Relaxed structures: P63/mcm Hf5Ge3(0001) on P63/mmc Nb2AlC(0001)

1 cell of Hf5Ge3(0001) on 7 of Nb2AlC(0001), with [11-20] along [5-4-10]; the film is strained by +3.3% and +3.3% in the plane and −1.3% along its normal. The learned potential PET-MAD placed the film on the substrate, for up to three pairs of terminations. DFT then relaxed up to 6 Å on each side of the interface, with the rest of the substrate held and the rest of the film rigid, and the same atoms of each slab alone.

The interface (14 Al, 14 C, 15 Ge, 25 Hf and 28 Nb atoms), relaxed in r2SCAN+rVV10:
96
Lattice="-1.5483 8.0452 0 -6.1932 -5.3635 0 0 0 40.32" pbc="T T F"
Al -6.189 -3.578 7.115
Al -4.64 -0.896 7.115
Al -1.544 -0.896 7.115
Al -6.189 1.786 7.115
Al -3.092 1.786 7.115
Al -4.64 4.467 7.115
Al -1.544 4.467 7.115
Nb -6.194 -1.79 9.331
Nb -3.098 -1.79 9.331
Nb -4.646 0.892 9.331
Nb -1.55 0.892 9.331
Nb -6.194 3.574 9.331
Nb -3.098 3.574 9.331
Nb -1.549 6.255 9.331
C -4.646 -2.682 10.567
C -6.194 0 10.567
C -3.097 0 10.567
C -0.001 0 10.567
C -4.646 2.682 10.567
C -1.549 2.682 10.567
C -3.097 5.364 10.567
Nb -6.193 -3.576 11.82
Nb -4.645 -0.894 11.82
Nb -1.548 -0.894 11.82
Nb -6.193 1.788 11.82
Nb -3.097 1.788 11.82
Nb -4.645 4.47 11.82
Nb -1.548 4.47 11.82
Al -6.193 -1.788 14.05
Al -3.097 -1.788 14.05
Al -4.645 0.894 14.05
Al -1.548 0.894 14.05
Al -6.193 3.576 14.05
Al -3.097 3.576 14.05
Al -1.548 6.257 14.05
Nb -6.179 -3.581 16.279
Nb -4.622 -0.915 16.31
Nb -1.577 -0.914 16.307
Nb -6.195 1.777 16.271
Nb -3.099 1.774 16.282
Nb -4.644 4.491 16.299
Nb -1.561 4.475 16.276
C -6.197 0.009 17.506
C -7.728 2.689 17.512
C -4.643 2.672 17.504
C -1.546 2.685 17.49
C -4.617 -2.678 17.586
C -3.102 -0.016 17.586
C -3.108 5.387 17.593
Nb -6.211 -1.777 18.722
Nb -1.521 0.926 18.729
Nb -3.089 3.563 18.732
Nb -4.658 0.897 18.751
Nb -6.168 3.569 18.762
Nb -1.528 6.283 18.757
Nb -3.086 -1.779 19.082
Ge -5.239 -0.641 20.973
Ge -1.04 -0.503 20.972
Ge -4.565 3.847 20.98
Hf -5.875 -3.339 21.206
Hf -3.077 1.396 21.186
Hf -1.896 4.627 21.208
Hf -6.2 1.792 21.998
Hf -3.101 -1.774 22.332
Hf -6.134 -1.294 23.697
Hf -1.163 0.614 23.705
Hf -3.516 3.385 23.693
Ge -4.708 -3.741 23.757
Ge -3.972 0.604 23.755
Ge -2.141 5.834 23.756
Hf -6.186 1.785 25.006
Hf -3.087 -1.782 25.081
Hf -5.778 -3.359 26.451
Ge -5.347 -0.606 26.452
Ge -0.953 -0.423 26.453
Hf -3.12 1.328 26.452
Ge -4.537 3.725 26.452
Hf -1.937 4.728 26.451
Hf -3.096 -1.782 27.81
Hf -6.193 1.794 27.809
Ge -4.741 -3.715 29.17
Hf -6.155 -1.299 29.199
Ge -3.946 0.608 29.173
Hf -1.15 0.627 29.195
Hf -3.53 3.375 29.201
Ge -2.148 5.806 29.175
Hf -3.098 -1.782 30.564
Hf -6.193 1.795 30.563
Hf -5.827 -3.34 31.731
Hf -3.09 1.357 31.734
Hf -1.936 4.69 31.735
Ge -5.315 -0.566 32.049
Ge -0.946 -0.472 32.046
Ge -4.586 3.742 32.06
Hf -3.107 -1.773 33.248
Hf -6.204 1.798 33.248

The strained slab of P63/mcm Hf5Ge3(0001) alone (15 Ge and 25 Hf atoms), relaxed in r2SCAN+rVV10:
40
Lattice="-1.5483 8.0452 0 -6.1932 -5.3635 0 0 0 25.6" pbc="T T F"
Ge -5.4 -0.632 6.641
Ge -0.979 -0.386 6.644
Ge -4.464 3.688 6.588
Hf -3.126 1.327 6.846
Hf -1.954 4.72 6.844
Hf -5.942 -3.309 6.912
Hf -3.115 -1.824 7.778
Hf -6.184 1.819 7.779
Ge -4.712 -3.735 9.38
Hf -6.18 -1.314 9.431
Ge -3.978 0.579 9.379
Hf -1.169 0.634 9.432
Hf -3.451 3.337 9.39
Ge -2.159 5.83 9.379
Hf -3.091 -1.795 10.694
Hf -6.187 1.783 10.695
Hf -5.779 -3.367 12.103
Ge -5.348 -0.615 12.105
Ge -0.954 -0.431 12.105
Hf -3.121 1.319 12.104
Ge -4.539 3.716 12.104
Hf -1.938 4.719 12.104
Hf -3.097 -1.791 13.462
Hf -6.195 1.785 13.462
Ge -4.742 -3.724 14.822
Ge -3.947 0.599 14.825
Hf -1.152 0.619 14.847
Ge -2.15 5.798 14.827
Hf -6.156 -1.308 14.852
Hf -3.532 3.366 14.853
Hf -3.099 -1.791 16.216
Hf -6.194 1.787 16.215
Hf -5.829 -3.349 17.383
Hf -3.091 1.348 17.386
Hf -1.937 4.681 17.387
Ge -5.316 -0.575 17.701
Ge -0.947 -0.481 17.698
Ge -4.587 3.733 17.713
Hf -3.109 -1.782 18.901
Hf -6.205 1.789 18.9

The interface (14 Al, 14 C, 15 Ge, 25 Hf and 28 Nb atoms), relaxed in r2SCAN+rVV10:
96
Lattice="-1.5483 8.0452 0 -6.1932 -5.3635 0 0 0 40.32" pbc="T T F"
Al -6.189 -3.578 6.927
Al -4.64 -0.896 6.927
Al -1.544 -0.896 6.927
Al -6.189 1.786 6.927
Al -3.092 1.786 6.927
Al -4.64 4.467 6.927
Al -1.544 4.467 6.927
Nb -6.194 -1.79 9.142
Nb -3.098 -1.79 9.142
Nb -4.646 0.892 9.142
Nb -1.55 0.892 9.142
Nb -6.194 3.574 9.142
Nb -3.098 3.574 9.142
Nb -1.549 6.255 9.142
C -4.646 -2.682 10.379
C -6.194 0 10.379
C -3.097 0 10.379
C -0.001 0 10.379
C -4.646 2.682 10.379
C -1.549 2.682 10.379
C -3.097 5.364 10.379
Nb -6.193 -3.576 11.631
Nb -4.645 -0.894 11.631
Nb -1.548 -0.894 11.631
Nb -6.193 1.788 11.631
Nb -3.097 1.788 11.631
Nb -4.645 4.47 11.631
Nb -1.548 4.47 11.631
Al -6.193 -1.788 13.862
Al -3.097 -1.788 13.862
Al -4.645 0.894 13.862
Al -1.548 0.894 13.862
Al -6.193 3.576 13.862
Al -3.097 3.576 13.862
Al -1.548 6.257 13.862
Nb -6.213 -3.604 16.104
Nb -4.644 -0.902 16.061
Nb -1.518 -0.907 16.111
Nb -6.203 1.802 16.1
Nb -3.094 1.8 16.103
Nb -4.628 4.451 16.104
Nb -1.568 4.45 16.105
C -4.657 -2.681 17.296
C -6.178 0.023 17.299
C -3.081 -0.021 17.3
C -7.735 2.683 17.402
C -4.634 2.74 17.379
C -1.595 2.658 17.387
C -3.044 5.335 17.388
Nb -6.233 -1.775 18.485
Nb -3.062 -1.831 18.501
Nb -4.602 0.949 18.494
Nb -1.575 0.863 18.633
Nb -6.194 3.63 18.614
Nb -1.487 6.261 18.635
Nb -3.08 3.591 18.845
Hf -4.637 -0.873 20.42
Ge -3.028 1.259 20.978
Ge -5.155 4.681 20.986
Ge -1.111 4.796 20.984
Hf -6.534 -3.353 21.265
Hf -1.573 -1.323 21.253
Hf -5.841 1.977 21.261
Hf -3.102 3.569 22.509
Hf -4.678 -0.935 22.815
Hf -1.981 0.671 23.947
Hf -6.161 4.037 23.943
Ge -4.74 1.653 23.978
Ge -0.643 3.075 23.989
Ge -3.924 5.947 23.982
Hf -1.164 5.967 23.952
Hf -3.112 3.568 25.319
Hf -4.653 -0.913 25.396
Ge -3.819 -3.3 26.715
Ge -3.007 1.021 26.714
Hf -5.794 1.991 26.713
Hf -0.411 2.028 26.714
Ge -0.964 4.925 26.714
Hf -3.133 6.67 26.713
Hf -4.661 -0.907 28.072
Hf -3.114 3.563 28.071
Hf -4.635 -4.001 29.446
Hf -2 0.661 29.446
Ge -4.739 1.654 29.434
Ge -0.647 3.106 29.435
Ge -3.955 5.926 29.437
Hf -1.163 5.975 29.45
Hf -4.664 -0.904 30.767
Hf -3.12 3.559 31.027
Hf -0.402 1.92 31.96
Hf -5.907 2.037 31.951
Hf -3.05 6.737 31.959
Ge -3.807 -3.238 32.225
Ge -7.12 -0.476 32.224
Ge -3.064 0.999 32.222
Hf -4.674 -0.903 33.437

The strained slab of P63/mcm Hf5Ge3(0001) alone (15 Ge and 25 Hf atoms), relaxed in r2SCAN+rVV10:
40
Lattice="-1.5483 8.0452 0 -6.1932 -5.3635 0 0 0 26.88" pbc="T T F"
Hf -4.623 -0.9 6.744
Ge -3.786 -3.271 7.875
Ge -7.09 -0.466 7.873
Ge -3.01 1.003 7.898
Hf -6.554 -3.435 8.193
Hf -5.86 2.022 8.2
Hf -3.016 6.734 8.216
Hf -3.091 3.569 9.112
Hf -4.626 -0.92 9.372
Hf -7.331 0.595 10.707
Hf -1.955 0.655 10.715
Ge -4.695 1.641 10.729
Ge -0.621 3.1 10.718
Hf -6.143 4.038 10.713
Ge -3.929 5.922 10.737
Hf -3.083 3.559 12.042
Hf -4.638 -0.919 12.066
Hf -6.58 -3.341 13.446
Ge -7.133 -0.444 13.447
Ge -2.983 1.016 13.446
Hf -5.769 1.985 13.446
Ge -5.343 4.739 13.447
Hf -3.109 6.664 13.446
Hf -4.637 -0.913 14.805
Hf -3.09 3.558 14.804
Hf -7.332 0.606 16.183
Hf -1.976 0.656 16.179
Ge -4.715 1.648 16.166
Ge -0.622 3.1 16.167
Hf -6.159 4.039 16.179
Ge -3.931 5.92 16.169
Hf -4.64 -0.91 17.5
Hf -3.095 3.554 17.76
Hf -0.377 1.914 18.692
Hf -5.883 2.032 18.683
Hf -3.025 6.731 18.692
Ge -3.782 -3.243 18.957
Ge -7.096 -0.481 18.957
Ge -3.04 0.993 18.955
Hf -4.65 -0.909 20.17

The interface (14 Al, 14 C, 15 Ge, 25 Hf and 28 Nb atoms), relaxed in r2SCAN+rVV10:
96
Lattice="-1.5483 8.0452 0 -6.1932 -5.3635 0 0 0 40.32" pbc="T T F"
Al -6.189 -3.578 7.359
Al -4.64 -0.896 7.359
Al -1.544 -0.896 7.359
Al -6.189 1.786 7.359
Al -3.092 1.786 7.359
Al -4.64 4.467 7.359
Al -1.544 4.467 7.359
Nb -6.194 -1.79 9.575
Nb -3.098 -1.79 9.575
Nb -4.646 0.892 9.575
Nb -1.55 0.892 9.575
Nb -6.194 3.574 9.575
Nb -3.098 3.574 9.575
Nb -1.549 6.255 9.575
C -4.646 -2.682 10.811
C -6.194 0 10.811
C -3.097 0 10.811
C -0.001 0 10.811
C -4.646 2.682 10.811
C -1.549 2.682 10.811
C -3.097 5.364 10.811
Nb -6.193 -3.576 12.064
Nb -4.645 -0.894 12.064
Nb -1.548 -0.894 12.064
Nb -6.193 1.788 12.064
Nb -3.097 1.788 12.064
Nb -4.645 4.47 12.064
Nb -1.548 4.47 12.064
Al -6.193 -1.788 14.294
Al -3.097 -1.788 14.294
Al -4.645 0.894 14.294
Al -1.548 0.894 14.294
Al -6.193 3.576 14.294
Al -3.097 3.576 14.294
Al -1.548 6.257 14.294
Nb -6.236 -3.562 16.471
Nb -6.195 1.73 16.474
Nb -4.604 4.485 16.482
Nb -4.61 -0.861 16.579
Nb -1.606 -0.897 16.583
Nb -3.076 1.722 16.592
Nb -1.55 4.462 16.56
C -4.589 -2.608 17.704
C -0.09 -0.001 17.706
C -4.608 2.603 17.706
C -6.185 -0.004 17.812
C -1.553 2.68 17.822
C -3.093 5.374 17.82
C -3.095 0.004 18.002
Nb -6.199 3.584 18.628
Nb -6.113 -1.819 18.988
Nb -3.161 3.554 18.995
Nb -1.54 6.344 19.006
Nb -3.061 -1.839 19.232
Nb -4.709 0.911 19.209
Nb -1.512 0.955 19.216
Hf -6.17 3.592 21.01
Hf -1.538 4.437 21.047
Ge -6.087 1.054 22.032
Hf -4.638 -1.333 22.077
Hf -1.156 -0.687 22.069
Hf -3.456 2.023 22.096
Ge -0.678 2.043 22.072
Ge -4.039 4.938 22.051
Hf -6.179 3.582 23.555
Hf -1.533 4.466 23.575
Ge -5.466 -2.067 24.871
Hf -2.687 -2.059 24.881
Hf -5.032 0.672 24.881
Hf -1.502 1.368 24.893
Ge -3.686 3.095 24.87
Ge -1.631 7.012 24.858
Hf -6.181 3.577 26.251
Hf -1.537 4.47 26.252
Hf -4.656 -1.359 27.609
Hf -1.121 -0.682 27.608
Ge -6.074 1.038 27.609
Hf -3.473 2.041 27.609
Ge -0.69 2.071 27.61
Ge -4.038 4.936 27.61
Hf -6.179 3.575 29.012
Hf -1.536 4.47 29.012
Hf -2.694 -2.016 30.297
Hf -5.03 0.675 30.296
Hf -1.528 1.352 30.299
Ge -5.497 -2.092 30.354
Ge -3.689 3.14 30.356
Ge -1.61 6.999 30.354
Hf -6.183 3.574 31.92
Hf -1.539 4.473 31.918
Hf -4.536 -1.255 32.876
Hf -1.288 -0.623 32.868
Hf -3.442 1.87 32.87
Ge -6.058 1.029 33.01
Ge -0.703 2.062 33.016
Ge -4.04 4.949 33.01

The strained slab of P63/mcm Hf5Ge3(0001) alone (15 Ge and 25 Hf atoms), relaxed in r2SCAN+rVV10:
40
Lattice="-1.5483 8.0452 0 -6.1932 -5.3635 0 0 0 25.6" pbc="T T F"
Hf -6.2 3.548 6.726
Hf -1.543 4.485 6.727
Ge -6.127 1.044 7.885
Ge -0.661 2.085 7.854
Ge -4.026 4.89 7.857
Hf -4.632 -1.369 8.234
Hf -1.185 -0.668 8.204
Hf -3.46 2.016 8.232
Hf -6.172 3.572 9.388
Hf -1.532 4.448 9.388
Ge -5.476 -2.091 10.81
Hf -2.682 -2.072 10.752
Hf -5.031 0.664 10.769
Hf -1.493 1.361 10.751
Ge -3.676 3.104 10.809
Ge -1.613 6.988 10.776
Hf -6.18 3.565 12.136
Hf -1.536 4.458 12.137
Hf -4.655 -1.371 13.494
Hf -1.12 -0.694 13.493
Ge -6.073 1.026 13.494
Hf -3.472 2.029 13.494
Ge -0.689 2.058 13.495
Ge -4.037 4.924 13.495
Hf -6.178 3.563 14.898
Hf -1.535 4.457 14.897
Ge -5.496 -2.104 16.239
Hf -2.693 -2.028 16.182
Hf -5.029 0.663 16.182
Hf -1.527 1.34 16.184
Ge -3.688 3.128 16.241
Ge -1.609 6.987 16.239
Hf -6.182 3.562 17.805
Hf -1.538 4.461 17.804
Hf -4.535 -1.267 18.761
Hf -1.288 -0.635 18.753
Hf -3.441 1.858 18.755
Ge -6.057 1.017 18.895
Ge -0.702 2.05 18.901
Ge -4.039 4.937 18.895
